Relaxed structures: In0.4375Al0.125Ga0.4375P/In0.5Ga0.5P on GaAs(001)

Each layer is strained to the substrate's lattice, and an alloy is one quasirandom cell.

A superlattice of the two layers (Al3Ga21In24P48), relaxed in r2SCAN:
96
Lattice="7.9917 0 0 0 7.9917 0 0 0 33.8364" pbc="T T T"
Al 0.002 4.032 0.667
Ga 3.996 4.037 0.669
In 0.009 7.951 0.675
In 3.991 7.953 0.675
P 5.987 4.005 1.958
P 2.011 4.113 2.005
P 5.995 0.005 2.166
P 2 7.882 2.213
In 2.019 2.056 3.526
Ga 2.017 5.941 3.537
In 5.967 2.066 3.572
In 5.971 5.939 3.576
P 0.116 5.883 4.925
P 0.011 2.11 5.034
P 3.877 5.977 5.013
P 3.978 2.003 5.123
Ga 0.043 4.03 6.364
Ga 3.958 4.022 6.369
In 0.034 7.96 6.368
Ga 3.948 7.956 6.387
P 5.997 4.107 7.606
P 2 3.999 7.722
P 5.893 7.887 7.737
P 2.085 0.003 7.85
Ga 2.016 2.049 9.094
In 5.98 2.049 9.084
Ga 2.015 5.949 9.082
Al 5.977 5.947 9.071
P 0.003 5.897 10.364
P 3.993 5.886 10.392
P 0.114 2.091 10.48
P 3.885 2.101 10.507
Al 0.04 4.032 11.829
Ga 3.952 4.033 11.843
In 0.048 7.953 11.849
In 3.949 7.954 11.855
P 5.988 4 13.068
P 2.005 4.105 13.224
P 5.996 0.006 13.289
P 1.996 7.885 13.44
In 2.016 2.058 14.748
In 5.974 2.07 14.699
Ga 2.013 5.934 14.745
In 5.977 5.932 14.695
P 0.084 5.881 16.102
P 7.968 2.112 16.219
P 3.914 5.965 16.169
P 4.019 2.01 16.287
Ga 3.994 4.024 17.547
Ga 3.996 7.949 17.523
Ga 7.988 4.035 17.551
In 7.983 7.957 17.553
P 1.998 4.001 18.825
P 5.986 4.1 18.866
P 2.114 7.991 18.917
P 5.87 7.879 18.962
In 5.954 2.027 20.341
Ga 5.948 5.953 20.336
In 2.044 2.034 20.383
In 2.034 5.962 20.388
P 7.866 5.991 21.701
P 7.984 1.989 21.822
P 4.116 5.886 21.829
P 4.013 2.108 21.949
Ga 4.043 4.035 23.293
In 7.952 4.029 23.283
In 7.943 7.947 23.288
In 4.038 7.957 23.289
P 2.107 4.104 24.642
P 5.889 3.999 24.764
P 1.996 7.879 24.753
P 5.989 0.004 24.876
In 2.036 2.027 26.102
Ga 5.954 2.032 26.121
Ga 2.041 5.958 26.095
Ga 5.962 5.967 26.107
P 0.002 5.893 27.345
P 7.884 2.103 27.453
P 4.005 5.997 27.47
P 4.105 1.986 27.577
Ga 4.032 4.025 28.809
Ga 7.95 4.035 28.784
In 7.955 7.959 28.813
Ga 4.043 7.952 28.857
P 1.989 3.999 30.016
P 2.093 0.004 30.169
P 5.997 4.099 30.162
P 5.91 7.886 30.313
In 2.013 2.059 31.614
In 2.007 5.941 31.611
Ga 5.98 5.936 31.649
In 5.985 2.049 31.663
P 7.902 5.889 33.035
P 4.08 5.885 33.053
P 0.027 2.098 33.159
P 3.974 2.106 33.177
